Relaxed crystal structures

Ti2FeAu2 (I4/mmm), relaxed in r2SCAN:
{"group": "I4/mmm", "cell": {"a": 3.222, "c": 15.139}, "sites": [["Fe", "2a", 0, 0, 0], ["Ti", "4e", 0, 0, 0.4065], ["Au", "4e", 0, 0, 0.1914]]}

Ti2CoAu2 (I4/mmm), relaxed in r2SCAN:
{"group": "I4/mmm", "cell": {"a": 3.258, "c": 14.728}, "sites": [["Co", "2a", 0, 0, 0], ["Ti", "4e", 0, 0, 0.4052], ["Au", "4e", 0, 0, 0.1914]]}
